Relaxed surfaces of Ta3Cu2N (P4132)

Miller indices refer to the conventional cell with roughly a = 6.8 Å. A slab's termination, or an adsorbate's site, needn't be the most stable one. Unless it was free, the lattice is the bulk crystal's, which may come from another functional.

A (221) slab (40 Cu, 20 N and 60 Ta atoms), relaxed in r2SCAN with the first 38 atoms held:
120
Lattice="9.7149 0 0 4.8574 14.5723 0 0 0 26.2265" pbc="T T F"
Cu 7.981 13.3 11.007
Ta 2.034 1.366 11.071
Cu 2.429 4.163 11.09
Ta 6.072 11.071 11.056
Ta 8.895 7.944 11.271
Ta 5.252 4.868 11.472
N 10.929 7.286 11.457
Cu 9.02 1.273 11.907
N 4.857 12.548 12.03
Ta 10.504 12.548 12.03
Cu 4.163 9.252 12.152
N 6.072 3.238 12.602
Ta 10.109 5.657 12.588
Ta 4.038 2.581 12.788
Cu 7.286 6.361 12.97
Ta 6.892 9.158 12.989
Ta 6.072 14.026 13.003
Cu 9.715 9.946 13.134
Cu 7.981 11.797 13.052
N 2.429 1.214 13.175
Ta 6.497 1.214 13.175
Ta 8.106 3.633 13.16
Cu 4.857 7.055 13.215
Ta 12.963 13.368 13.189
Ta 1.214 2.975 13.346
Cu 3.123 5.204 13.297
Ta 11.749 7.843 13.361
Cu 12.144 10.64 13.379
Ta 8.895 14.42 13.561
N 10.929 13.763 13.747
Ta 5.252 11.344 13.762
Cu 9.02 7.749 14.197
Ta 5.646 4.453 14.319
N 9.715 4.453 14.319
Cu 9.02 1.156 14.442
N 6.072 9.715 14.892
Ta 10.109 12.133 14.877
Ta 4.038 9.057 15.078
Ta 5.581 14.166 7.633
N 9.75 14.435 7.795
Cu 9.073 10.954 7.896
N 10.958 4.75 8.22
Ta 5.08 7.369 8.199
N 7.34 2.91 8.354
Ta 5.994 1.347 8.532
Ta 8.929 4.219 8.525
Cu 12.231 8.044 8.55
Ta 11.7 10.644 8.517
Ta 1.627 2.768 8.559
Cu 4.842 11.551 8.622
Cu 12.892 13.428 8.569
Ta 3.161 0.257 8.654
Ta 3.277 5.253 8.664
Cu 9.725 8.69 8.692
Ta 6.078 4.607 8.766
Cu 7.885 6.796 8.768
Ta 7.026 9.352 8.811
Cu 7.181 12.255 8.856
Ta 8.866 1.49 8.977
Ta 10.303 13.045 9.139
N 1.161 0.821 9.211
Ta 10.568 6.329 9.544
Cu 4.217 9.418 9.631
Cu 4.121 2.787 9.713
N 4.882 6.076 9.791
N 10.905 11.338 10.309
Ta 5.225 13.778 10.322
Ta 8.867 10.694 10.509
Ta 6.966 2.761 10.677
Cu 12.095 14.518 10.678
Cu 8.041 5.331 10.789
Ta 6.062 7.552 10.76
Ta 12.938 11.753 10.85
Cu 4.831 0.611 10.944
Cu 9.745 3.44 10.889
N 7.276 9.307 10.891
Ta 11.36 9.33 10.903
Ta 3.241 6.85 10.962
Cu 7.305 12.841 15.245
Ta 2.02 1.055 15.286
Cu 3.144 3.703 15.288
Ta 10.928 5.922 15.29
Cu 4.838 1.828 15.4
Ta 6.504 7.666 15.429
Ta 8.1 10.154 15.393
Cu 4.869 13.569 15.439
Ta 8.099 5.24 15.501
N 12.133 7.695 15.462
Cu 7.26 2.477 15.622
Ta 10.918 9.446 15.583
Cu 12.888 11.681 15.559
Ta 11.777 14.278 15.681
Ta 4.021 6.326 15.849
N 6.055 5.65 16.026
Ta 10.146 3.232 16.118
N 9.759 10.938 16.567
Cu 8.977 14.22 16.61
Cu 9.074 7.6 16.724
Ta 5.692 10.663 16.809
Ta 5.419 3.918 17.145
Ta 8.917 0.954 17.273
N 1.157 1.627 17.377
Cu 2.421 4.798 17.411
Ta 3.119 2.249 17.514
Ta 11.891 7.668 17.54
Cu 12.734 10.22 17.582
Ta 10.917 12.444 17.601
Cu 7.918 3.58 17.747
Cu 9.714 5.461 17.674
Cu 4.87 8.292 17.661
Ta 8.124 11.736 17.687
Ta 6.51 14.179 17.67
Ta 5.93 1.158 17.78
Ta 6.829 6.352 17.819
Cu 7.367 8.951 17.802
Ta 13.751 12.817 17.792
N 12.181 14.178 17.974
Ta 9.951 9.644 18.149
N 6.069 12.238 18.11
Cu 4.265 5.981 18.469

A (310) slab (40 Cu, 20 N and 60 Ta atoms), relaxed in r2SCAN:
120
Lattice="6.8694 0 0 0 21.7231 0 0 0 25.7615" pbc="T T F"
N 0.79 17.479 7.635
Cu 1.23 21.469 7.824
N 5.893 4.869 8.003
Ta 6.351 11.005 8.142
Ta 5.028 3.018 8.201
Ta 0.708 5.988 8.235
Ta 6.175 16.39 8.349
Cu 5.764 8.331 8.435
Cu 6.429 13.658 8.497
Ta 5.397 21.494 8.53
Cu 3.892 10.121 8.635
Ta 1.975 12.165 8.61
Ta 3.771 14.619 8.612
Ta 2.518 17.133 8.569
Cu 0.51 1.921 8.771
Cu 2.302 3.762 8.799
Ta 0.399 19.079 8.799
Cu 3.027 20.032 8.846
Ta 4.192 5.787 8.891
N 2.541 7.071 8.904
Ta 1.424 8.798 9.084
Ta 3.174 1.201 9.278
N 4.356 16.348 9.524
Cu 4.612 12.285 9.59
N 0.848 10.812 9.676
Cu 1.31 14.9 9.67
Ta 6.501 4.367 10.076
Ta 4.851 18.283 10.072
N 5.976 20.146 10.088
Ta 0.815 21.44 10.355
Cu 5.637 1.714 10.536
Cu 6.372 7.11 10.476
Ta 3.729 8.102 10.48
Cu 3.943 3.571 10.65
Ta 6.013 9.924 10.59
Ta 2.016 5.824 10.688
Ta 5.468 14.852 10.728
Cu 0.483 17.049 10.762
Ta 2.529 10.677 10.944
Ta 0.308 12.5 10.929
Cu 2.193 18.894 10.908
Cu 2.921 13.48 10.996
Ta 4.331 21 11.096
N 2.613 0.53 11.231
Ta 1.445 2.339 11.256
Ta 3.131 16.305 11.35
Cu 4.657 5.743 11.695
N 0.892 4.355 11.783
Cu 1.224 8.364 11.85
N 4.253 9.747 11.832
Ta 6.568 19.518 12.091
Ta 4.841 11.774 12.383
N 6.021 13.553 12.391
Ta 0.85 14.844 12.494
Cu 5.631 16.921 12.612
Cu 6.392 0.618 12.669
Ta 3.758 1.617 12.701
Ta 6.039 3.416 12.724
Cu 3.927 18.791 12.739
Ta 5.447 8.31 12.884
Ta 2.012 21.016 12.877
Ta 2.604 4.187 13.037
Cu 0.492 10.535 13.022
Ta 0.324 5.986 13.061
Cu 2.957 6.985 13.093
Cu 2.196 12.405 13.15
Ta 4.285 14.482 13.268
N 2.587 15.774 13.371
Ta 1.406 17.552 13.378
Ta 3.133 9.809 13.67
N 0.818 19.579 13.929
Cu 4.658 20.962 13.912
N 4.327 3.248 13.978
Cu 1.222 1.86 14.066
Ta 6.566 13.021 14.412
Ta 4.88 5.264 14.505
N 6.047 7.073 14.53
Ta 0.897 8.326 14.666
Cu 6.356 15.846 14.766
Ta 3.743 16.826 14.833
Ta 5.964 18.649 14.818
Cu 5.628 10.432 14.853
Cu 3.918 12.277 14.999
Ta 2.033 14.474 15.033
Ta 5.451 1.779 15.074
Cu 0.508 4.032 15.112
Cu 2.202 5.889 15.226
Ta 2.579 19.402 15.171
Cu 2.938 0.493 15.285
Ta 0.294 21.224 15.281
Ta 4.25 7.886 15.407
Ta 3.066 3.236 15.686
N 2.541 9.18 15.674
Ta 1.416 11.043 15.69
Cu 4.745 14.427 16.091
N 4.283 18.515 16.086
N 0.921 12.978 16.238
Cu 1.177 17.041 16.171
Ta 6.609 6.402 16.483
Ta 4.859 20.528 16.678
N 5.976 0.532 16.858
Ta 0.757 1.816 16.871
Cu 6.462 9.295 16.916
Cu 5.737 3.841 16.962
Cu 3.945 5.682 16.991
Ta 3.833 10.248 16.962
Ta 0.336 14.707 17.149
Cu 0.457 19.206 17.127
Ta 1.962 7.832 17.231
Ta 5.953 12.193 17.193
Ta 5.409 17.161 17.152
Cu 2.994 15.668 17.264
Cu 2.329 20.995 17.326
Ta 2.741 12.936 17.412
Ta 4.143 1.615 17.527
Ta 1.593 4.585 17.561
Ta 2.916 18.321 17.62
N 2.458 2.734 17.759
Cu 4.665 7.858 17.938
N 4.225 11.847 18.127

A (211) slab (32 Cu, 16 N and 48 Ta atoms), relaxed in r2SCAN with the first 38 atoms held:
96
Lattice="9.7149 0 0 0 11.8982 0 0 0 25.8353" pbc="T T F"
Ta 1.214 3.123 10.901
Ta 6.892 7.089 10.883
Cu 9.02 5.241 11.056
Ta 5.252 0.496 11.339
N 6.072 2.479 11.356
Cu 0 7.649 11.457
Ta 4.038 3.123 11.584
Cu 7.981 11.615 11.657
Cu 2.429 0.85 12.058
N 2.429 4.462 12.058
Ta 6.497 4.462 12.058
Cu 2.429 8.073 12.058
Ta 0.789 10.411 12.058
N 4.857 10.411 12.058
Ta 4.038 5.801 12.531
Cu 7.981 9.207 12.459
Cu 0 1.275 12.658
N 6.072 6.445 12.759
Ta 5.252 8.428 12.776
Cu 9.02 3.683 13.059
Ta 6.892 1.835 13.232
Ta 1.214 5.801 13.214
Ta 8.106 6.445 13.442
Ta 3.249 10.411 13.478
Ta 2.034 3.123 13.688
Ta 6.072 11.055 13.705
Cu 4.163 1.275 13.861
Ta 0.395 8.428 14.143
N 1.214 10.411 14.161
Cu 4.857 3.683 14.262
Ta 8.895 11.055 14.389
Cu 3.123 7.649 14.461
Ta 1.64 0.496 14.862
N 7.286 0.496 14.862
Cu 7.286 4.107 14.862
N 0 6.445 14.862
Ta 5.646 6.445 14.862
Cu 7.286 8.783 14.862
Cu 9.073 11.582 7.675
Ta 1.284 1.858 7.817
Ta 6.735 9.992 7.809
Ta 8.173 2.268 7.971
Ta 3.142 6.09 8.089
Ta 2.014 11.089 8.155
N 1.193 6.516 8.333
Ta 5.933 7.211 8.345
Cu 4.145 9.191 8.308
Ta 0.455 4.407 8.511
Cu 4.783 11.635 8.696
Cu 3.102 3.647 8.907
Ta 9.024 6.984 8.96
N 7.41 8.41 9.012
Cu 7.353 4.843 9.12
Cu 7.188 0.183 9.258
N 9.705 2.458 9.326
Ta 5.653 2.674 9.306
Ta 1.682 8.437 9.254
Cu 3.141 1.262 9.672
Ta 8.874 9.74 9.704
Cu 4.893 5.219 9.836
N 1.211 10.404 9.957
Ta 0.42 0.482 10.065
Cu 4.133 7.615 10.276
Ta 1.947 5.832 10.428
Ta 6.069 9.713 10.373
Ta 3.257 10.387 10.645
Ta 8.106 2.475 10.711
Cu 3.173 5.258 15.212
Ta 8.916 1.845 15.287
Cu 4.809 9.199 15.391
N 1.256 2.49 15.547
Ta 0.409 4.453 15.57
Cu 4.16 11.597 15.803
Ta 6.038 1.838 15.917
Ta 1.814 9.814 16.142
Ta 8.046 6.42 16.334
Ta 3.284 2.502 16.355
Ta 1.246 7.073 16.484
Cu 8.945 9.146 16.594
Ta 7.06 11.195 16.643
Ta 5.409 4.49 16.931
Cu 0.024 11.612 17.007
Cu 8.077 3.679 17.121
N 6.058 6.501 17.142
Ta 4.002 7.102 17.169
Ta 6.336 8.54 17.376
Cu 2.486 0.175 17.535
Ta 0.8 2.263 17.534
Cu 2.507 4.791 17.514
N 2.476 8.416 17.534
N 5.016 2.635 17.653
Cu 8.018 1.348 17.84
Cu 0.136 5.096 18.014
Ta 3.931 9.801 18.036
Ta 5.063 0.681 18.112
N 5.803 10.518 18.116

A (110) slab (24 Cu, 12 N and 36 Ta atoms), relaxed in r2SCAN:
72
Lattice="6.8694 0 0 0 9.7149 0 0 0 28.6832" pbc="T T F"
Ta 5.303 2.692 7.608
Ta 3.284 4.595 7.608
Cu 4.629 0.094 7.743
Cu 3.958 7.192 7.743
Cu 2.892 1.844 8.336
Cu 5.695 5.442 8.336
N 0.859 8.5 8.513
Ta 0.338 0.822 8.764
Ta 1.379 6.464 8.764
Ta 0.859 3.643 9.024
Ta 5.888 8.059 9.285
Ta 2.698 8.942 9.285
N 5.995 2.433 9.514
N 2.591 4.853 9.514
Ta 4.293 3.643 9.985
Ta 4.891 0.796 10.383
Ta 3.696 6.49 10.383
Cu 2.206 1.703 10.723
Cu 6.381 5.583 10.723
N 4.293 8.5 10.673
Cu 0.488 0.002 11.415
Cu 1.229 7.284 11.415
Ta 6.58 2.826 11.513
Ta 2.007 4.46 11.513
Ta 5.474 7.705 12.287
Ta 3.113 9.296 12.287
Cu 3.924 2.425 12.45
Cu 4.662 4.862 12.45
Cu 5.634 0.693 13.14
N 0.859 3.643 13.136
Cu 2.953 6.594 13.14
Ta 1.421 1.603 13.52
Ta 0.296 5.683 13.52
Ta 0.859 8.5 13.922
Ta 6.011 3.215 14.342
Ta 2.576 4.071 14.342
N 6.011 7.289 14.342
N 2.576 9.712 14.342
Ta 4.293 8.5 14.761
Ta 3.731 1.603 15.164
Ta 4.856 5.683 15.164
Cu 6.387 0.693 15.543
N 4.293 3.643 15.547
Cu 2.2 6.594 15.543
Cu 1.228 2.425 16.233
Cu 0.49 4.862 16.233
Ta 6.548 7.705 16.396
Ta 2.039 9.296 16.396
Ta 5.441 2.826 17.17
Ta 3.145 4.46 17.17
Cu 4.664 0.002 17.268
Cu 3.923 7.284 17.268
Cu 2.947 1.703 17.96
Cu 5.64 5.583 17.96
N 0.859 8.5 18.01
Ta 0.261 0.796 18.301
Ta 1.456 6.49 18.301
Ta 0.859 3.643 18.698
N 6.026 2.433 19.169
N 2.561 4.853 19.169
Ta 6.133 8.059 19.399
Ta 2.454 8.942 19.399
Ta 4.293 3.643 19.66
Ta 4.814 0.822 19.919
Ta 3.773 6.464 19.919
N 4.293 8.5 20.171
Cu 2.26 1.844 20.348
Cu 6.326 5.442 20.348
Cu 0.524 0.094 20.94
Cu 1.194 7.192 20.94
Ta 6.718 2.692 21.076
Ta 1.869 4.595 21.076

A (221) slab (40 Cu, 20 N and 60 Ta atoms), relaxed in r2SCAN with the first 40 atoms held:
120
Lattice="9.7149 0 0 4.8574 14.5723 0 0 0 26.3491" pbc="T T F"
Ta 2.034 1.366 11.071
Cu 2.429 4.163 11.09
Ta 6.072 11.071 11.056
Ta 8.895 7.944 11.271
Ta 5.252 4.868 11.472
N 10.929 7.286 11.457
Cu 9.02 1.273 11.907
N 4.857 12.548 12.03
Ta 10.504 12.548 12.03
Cu 4.163 9.252 12.152
N 6.072 3.238 12.602
Ta 10.109 5.657 12.588
Ta 4.038 2.581 12.788
Cu 7.286 6.361 12.97
Ta 6.892 9.158 12.989
Ta 6.072 14.026 13.003
Cu 9.715 9.946 13.134
Cu 7.981 11.797 13.052
N 2.429 1.214 13.175
Ta 6.497 1.214 13.175
Ta 8.106 3.633 13.16
Cu 4.857 7.055 13.215
Ta 12.963 13.368 13.189
Ta 1.214 2.975 13.346
Cu 3.123 5.204 13.297
Ta 11.749 7.843 13.361
Cu 12.144 10.64 13.379
Ta 8.895 14.42 13.561
N 10.929 13.763 13.747
Ta 5.252 11.344 13.762
Cu 9.02 7.749 14.197
Ta 5.646 4.453 14.319
N 9.715 4.453 14.319
Cu 9.02 1.156 14.442
N 6.072 9.715 14.892
Ta 10.109 12.133 14.877
Ta 4.038 9.057 15.078
Ta 2.034 1.062 15.278
Ta 10.929 5.93 15.293
Cu 7.286 12.838 15.26
Ta 5.644 14.215 7.644
Cu 9.087 11.009 7.869
N 10.949 4.735 8.234
Ta 5.091 7.362 8.2
N 7.317 2.878 8.361
Ta 8.917 4.21 8.524
Ta 11.682 10.668 8.519
Cu 12.817 13.482 8.534
Ta 5.994 1.24 8.569
Ta 1.626 2.745 8.562
Cu 12.228 8.053 8.554
Cu 4.843 11.602 8.627
Ta 3.239 0.314 8.68
Ta 3.269 5.242 8.67
Cu 9.724 8.704 8.693
Ta 6.07 4.591 8.759
Cu 7.879 6.79 8.759
Ta 7.04 9.356 8.808
Cu 7.224 12.302 8.851
Ta 8.84 1.481 8.97
N 1.172 0.818 9.238
Ta 10.209 13.061 9.192
Ta 10.561 6.326 9.547
Cu 4.223 9.436 9.61
Cu 4.123 2.793 9.724
N 4.886 6.073 9.788
N 10.907 11.351 10.316
Ta 5.221 13.772 10.322
Ta 8.873 10.694 10.496
Ta 6.935 2.732 10.662
Cu 12.109 14.502 10.718
Cu 8.032 5.325 10.784
Ta 6.062 7.559 10.76
Ta 12.939 11.757 10.844
Cu 4.84 0.61 10.947
Cu 9.735 3.439 10.888
N 7.279 9.309 10.886
Ta 11.363 9.333 10.906
Ta 3.242 6.849 10.959
Cu 7.994 13.3 11.036
Cu 3.157 3.701 15.317
Cu 4.839 1.819 15.395
Ta 6.503 7.671 15.436
Ta 8.1 10.154 15.389
Cu 4.879 13.568 15.436
Ta 8.101 5.26 15.487
N 12.132 7.699 15.457
Ta 10.918 9.449 15.584
Cu 12.893 11.673 15.556
Cu 7.245 2.469 15.665
Ta 11.81 14.244 15.675
Ta 4.017 6.324 15.831
N 6.056 5.662 16.035
Ta 10.127 3.227 16.11
N 9.751 10.933 16.563
Cu 8.985 14.222 16.603
Cu 9.069 7.616 16.712
Ta 5.701 10.674 16.802
Ta 5.466 3.947 17.2
Ta 8.912 0.936 17.278
N 1.13 1.63 17.364
Cu 2.388 4.822 17.399
Ta 11.888 7.676 17.537
Ta 3.084 2.241 17.561
Cu 12.742 10.218 17.578
Ta 10.933 12.412 17.597
Cu 8 3.648 17.72
Cu 9.727 5.503 17.676
Cu 4.873 8.319 17.656
Ta 8.134 11.745 17.687
Ta 6.507 14.189 17.68
Ta 5.945 1.065 17.816
Ta 6.851 6.376 17.821
Cu 7.369 8.971 17.804
Ta 13.769 12.805 17.797
N 12.196 14.124 17.997
N 6.085 12.241 18.112
Ta 9.94 9.642 18.15
Cu 4.249 6.059 18.447
N 4.808 2.554 18.493

A (211) slab (32 Cu, 16 N and 48 Ta atoms), relaxed in r2SCAN:
96
Lattice="9.7149 0 0 0 11.8982 0 0 0 26.0822" pbc="T T F"
Ta 7.943 10.1 7.729
Cu 8.893 1.104 7.941
Ta 6.941 2.976 7.855
N 6.002 10.411 7.953
Ta 1.096 11.185 8.026
Ta 5.226 8.275 8.31
Cu 9.662 3.665 8.357
Ta 4.117 10.959 8.509
N 2.52 0.522 8.619
Cu 7.98 7.668 8.641
Cu 2.455 8.839 8.849
Ta 6.485 0.44 8.891
N 4.989 6.392 8.862
Ta 0.73 6.668 8.95
Cu 2.388 4.148 8.975
Ta 3.988 1.757 9.312
Cu 7.982 5.212 9.28
Ta 5.293 4.511 9.473
Cu 0.044 9.211 9.45
N 6.034 2.449 9.568
Ta 1.207 1.779 9.844
Cu 8.983 11.549 9.923
Ta 3.252 6.509 10.073
Ta 6.784 9.783 10.062
Ta 8.09 2.456 10.235
Ta 2.077 11.085 10.495
Ta 6.078 7.058 10.622
Cu 4.165 9.192 10.662
Ta 0.407 4.459 10.872
N 1.264 6.445 10.918
Cu 4.848 11.618 11.06
Cu 3.172 3.655 11.231
Ta 8.92 7.066 11.213
N 0.064 2.462 11.57
Ta 5.635 2.52 11.625
Cu 7.277 0.155 11.687
Cu 7.301 4.801 11.665
Ta 1.656 8.444 11.667
N 7.298 8.435 11.658
Cu 3.132 1.278 12.006
Ta 8.887 9.775 12.114
Cu 4.868 5.215 12.218
Ta 0.398 0.51 12.351
N 1.218 10.418 12.355
Cu 4.193 7.642 12.64
Ta 2.116 5.777 12.726
Ta 6.103 9.77 12.856
Ta 8.13 2.489 13.043
Ta 3.273 10.401 13.04
Ta 1.245 3.12 13.226
Cu 9.051 5.247 13.442
Ta 6.974 7.113 13.356
Ta 5.255 0.481 13.731
N 6.076 2.471 13.727
Cu 0.01 7.675 13.865
Ta 4.03 3.115 13.968
Cu 7.99 11.612 14.076
Cu 2.419 0.837 14.395
Ta 6.514 4.446 14.415
N 2.44 4.454 14.425
Cu 2.444 8.089 14.417
Ta 0.778 10.37 14.457
N 4.921 10.428 14.512
Ta 4.063 5.824 14.869
Cu 8.03 9.235 14.851
Cu 9.706 1.272 15.022
N 6.121 6.444 15.164
Ta 5.264 8.43 15.21
Cu 9.023 3.698 15.42
Ta 1.22 5.832 15.46
Ta 6.935 1.805 15.587
Ta 3.233 10.434 15.847
Ta 1.926 3.107 16.02
Ta 8.11 6.381 16.01
Cu 4.125 1.341 16.159
Ta 6.065 11.111 16.238
N 1.176 10.441 16.514
Cu 4.902 3.678 16.632
Ta 0.435 8.379 16.609
Cu 3.125 7.678 16.802
Ta 8.845 11.133 16.77
Ta 5.588 6.222 17.132
Cu 7.246 8.742 17.107
Ta 1.628 0.552 17.191
Cu 7.313 4.05 17.233
N 0.131 6.498 17.22
Cu 3.123 5.222 17.441
N 7.378 0.47 17.463
Ta 8.975 1.931 17.573
Cu 4.804 9.225 17.726
Ta 0.369 4.615 17.772
Ta 5.954 1.705 18.057
N 1.144 2.479 18.129
Cu 4.036 11.786 18.141
Ta 2.084 9.914 18.227
Ta 3.086 2.79 18.353

A (311) slab (40 Cu, 20 N and 60 Ta atoms), relaxed in r2SCAN with the first 43 atoms held:
120
Lattice="9.7149 0 0 4.8574 16.1103 0 0 0 24.9298" pbc="T T F"
Ta 5.252 3.048 10.557
Cu 2.429 7.428 10.601
Ta 8.106 0.979 10.867
Ta 6.497 10.984 11.23
N 12.144 10.984 11.23
Cu 9.715 14.227 11.193
Cu 9.715 7.742 11.266
Ta 3.249 4.879 11.592
Ta 10.109 2.81 11.903
Ta 6.072 5.474 11.929
Ta 6.892 8.193 11.929
Ta 4.038 12.22 11.929
Cu 12.144 14.54 11.858
Cu 3.123 1.987 12.08
Cu 9.02 10.043 12.08
Ta 5.646 0.732 12.265
N 9.715 0.732 12.265
N 10.929 4.76 12.265
N 6.072 12.815 12.265
Cu 4.163 7.532 12.451
Cu 7.981 15.587 12.451
Ta 8.895 5.355 12.602
Ta 11.749 9.382 12.602
Ta 10.929 12.101 12.602
Ta 5.252 14.765 12.628
Cu 7.286 3.034 12.672
Ta 8.106 12.696 12.938
Cu 4.857 3.348 13.337
N 7.286 6.591 13.301
Ta 11.355 6.591 13.301
Cu 4.857 9.833 13.264
Ta 8.106 0.485 13.664
Cu 7.286 10.147 13.93
Ta 1.214 1.08 14
Ta 2.034 3.799 14
Ta 8.895 7.827 14
Ta 10.109 14.527 13.974
Cu 4.163 5.649 14.151
Cu 12.838 13.704 14.151
N 6.072 0.366 14.337
N 10.929 8.421 14.337
Ta 5.646 12.449 14.337
N 9.715 12.449 14.337
Ta 12.815 13.315 7.628
Cu 7.297 7.183 7.915
Ta 10.084 11.372 7.902
Ta 1.828 1.094 7.997
Ta 8.984 4.732 8.005
N 10.856 5.493 8.034
N 10.885 13.607 7.952
Cu 4.205 2.694 8.113
N 9.892 9.405 8.092
Cu 12.867 10.767 8.125
Ta 5.943 14.33 8.084
Cu 8.977 0.142 8.342
Ta 5.64 9.744 8.31
Ta 6.935 2.164 8.474
Ta 6.156 4.793 8.544
Ta 10.17 7.457 8.526
Cu 3.267 8.252 8.451
Cu 7.348 11.894 8.55
Ta 9.02 14.023 8.618
Ta 3.054 5.267 8.744
N 7.423 15.453 8.881
Cu 9.626 2.491 9.129
Cu 4.91 12.153 9.2
Ta 11.398 15.37 9.189
Ta 8.135 9.328 9.38
Ta 4.034 0.517 9.797
Cu 2.375 2.828 9.842
Ta 5.241 7.179 9.793
Ta 10.939 9.822 9.938
Ta 11.662 12.609 9.879
Cu 13.849 14.405 10.046
Cu 8.023 6.338 10.069
N 6.085 1.117 10.158
N 4.795 5.115 10.153
Ta 10.485 5.184 10.222
N 6.125 9.115 10.192
Cu 7.968 3.863 10.418
Cu 9.033 11.896 10.394
Ta 1.199 0.351 10.478
Ta 6.92 13.817 10.541
Ta 4.066 9.722 10.57
Cu 9.005 3.162 14.475
Cu 12.894 11.242 14.474
Ta 6.058 7.74 14.584
Cu 7.251 14.767 14.642
Ta 4.035 0.945 14.688
Ta 6.807 4.971 14.653
Ta 10.085 10.347 14.683
Ta 3.251 8.255 15.146
N 2.463 2.196 15.333
Cu 9.771 5.401 15.334
Ta 6.502 2.238 15.367
Cu 4.838 15.111 15.392
Ta 8.046 12.083 15.753
Cu 2.498 5.709 15.969
Ta 5.334 10.164 16.033
Ta 10.944 12.751 16.013
Ta 4.085 3.432 16.077
Cu 8.036 9.237 16.103
Ta 11.664 15.53 16.146
Cu 9.019 1.372 16.201
Ta 10.481 7.807 16.251
Cu 7.993 6.744 16.408
N 5.007 8.184 16.408
Cu 8.95 14.796 16.476
Ta 1.192 3.298 16.556
N 5.995 4.022 16.598
Ta 5.169 6.195 16.596
Cu 12.247 10.397 16.641
N 5.977 12.044 16.603
Ta 1.956 0.718 16.748
Ta 3.951 12.859 16.707
Ta 7.958 4.154 16.864
Ta 6.539 13.945 16.951
Cu 4.69 0.968 17.211
Cu 9.853 10.505 17.183
N 12.117 13.94 17.225

A (311) slab (40 Cu, 20 N and 60 Ta atoms), relaxed in r2SCAN with the first 47 atoms held:
120
Lattice="9.7149 0 0 4.8574 16.1103 0 0 0 24.9901" pbc="T T F"
Ta 3.249 5.373 10.601
Cu 9.715 2.51 10.927
Cu 4.857 12.135 11
N 7.286 15.378 10.964
Ta 11.355 15.378 10.964
Ta 8.106 9.273 11.326
Cu 2.429 2.824 11.592
Ta 5.252 7.204 11.637
Ta 4.038 0.504 11.663
Ta 10.929 9.867 11.663
Ta 11.749 12.586 11.663
Cu 7.981 6.381 11.814
Cu 13.878 14.436 11.814
N 6.072 1.098 11.999
N 4.857 5.126 11.999
Ta 10.504 5.126 11.999
N 6.072 9.154 11.999
Cu 7.981 3.871 12.185
Cu 9.02 11.926 12.185
Ta 1.214 0.385 12.336
Ta 4.038 9.748 12.336
Ta 6.892 13.776 12.336
Ta 5.252 3.048 12.362
Cu 2.429 7.428 12.406
Ta 8.106 0.979 12.672
Ta 6.497 10.984 13.035
N 12.144 10.984 13.035
Cu 9.715 14.227 12.999
Cu 9.715 7.742 13.071
Ta 3.249 4.879 13.398
Ta 10.109 2.81 13.708
Ta 6.072 5.474 13.734
Ta 6.892 8.193 13.734
Ta 4.038 12.22 13.734
Cu 12.144 14.54 13.664
Cu 3.123 1.987 13.885
Cu 9.02 10.043 13.885
Ta 5.646 0.732 14.071
N 9.715 0.732 14.071
N 10.929 4.76 14.071
N 6.072 12.815 14.071
Cu 4.163 7.532 14.256
Cu 7.981 15.587 14.256
Ta 8.895 5.355 14.407
Ta 11.749 9.382 14.407
Ta 10.929 12.101 14.407
Ta 5.252 14.765 14.433
Ta 6.682 5.403 7.719
Ta 4.113 9.133 7.745
Cu 12.153 11.578 7.653
Ta 5.082 15.795 7.729
N 5.991 9.911 7.766
N 5.008 13.8 7.802
Ta 5.858 2.642 7.855
Cu 9.087 7.065 7.853
Cu 8.043 15.064 7.909
N 1.032 1.736 8.013
Ta 10.529 14.085 8.05
Ta 8.869 2.411 8.166
Cu 4.14 4.686 8.204
Ta 2.083 6.545 8.222
Cu 8.121 12.595 8.21
Cu 7.321 0.174 8.325
Ta 11.003 9.187 8.278
Ta 5.301 11.857 8.256
Ta 7.904 9.642 8.477
N 7.318 3.733 8.783
Ta 1.657 3.58 8.947
Cu 4.821 6.938 8.891
Cu 4.903 0.424 8.976
Ta 13.004 13.732 9.141
Ta 2.191 0.807 9.44
Ta 8.907 4.88 9.541
Ta 10.104 11.564 9.529
Cu 7.253 7.212 9.561
Ta 6.079 14.228 9.657
Cu 4.142 2.719 9.791
Cu 12.878 10.732 9.807
N 10.947 5.482 9.88
N 9.65 9.492 9.886
N 10.983 13.497 9.939
Ta 5.626 9.572 9.957
Cu 9.043 0.2 10.147
Cu 3.101 8.252 10.156
Ta 6.924 2.103 10.263
Ta 6.095 4.781 10.278
Ta 10.117 7.43 10.326
Ta 8.924 14.111 10.313
Cu 7.258 11.782 10.353
Cu 7.249 3.051 14.378
Ta 8.127 12.705 14.691
Cu 4.84 3.386 15.136
N 7.316 6.595 15.069
Ta 11.385 6.613 15.087
Cu 4.936 9.783 15.074
Ta 8.047 0.358 15.484
Ta 1.214 1.027 15.766
Ta 8.975 7.809 15.787
Cu 7.405 10.105 15.832
Cu 12.888 13.618 15.831
Ta 10.156 14.572 15.781
Ta 1.963 3.805 15.882
Cu 4.182 5.744 15.953
Ta 5.629 12.167 16.019
Cu 8.951 3.075 16.209
Cu 12.853 11.12 16.197
N 9.804 12.504 16.163
N 5.973 0.309 16.332
Ta 6.076 7.686 16.325
N 10.918 8.343 16.321
Ta 10.122 10.406 16.385
Ta 3.944 1.105 16.461
Ta 6.846 5.102 16.474
Cu 7.477 14.788 16.489
Ta 3.17 8.517 16.632
Ta 6.539 2.209 16.687
Cu 9.562 5.356 16.94
Cu 5.065 14.799 16.932
N 2.411 2.219 16.959
Ta 8.148 12.439 17.285
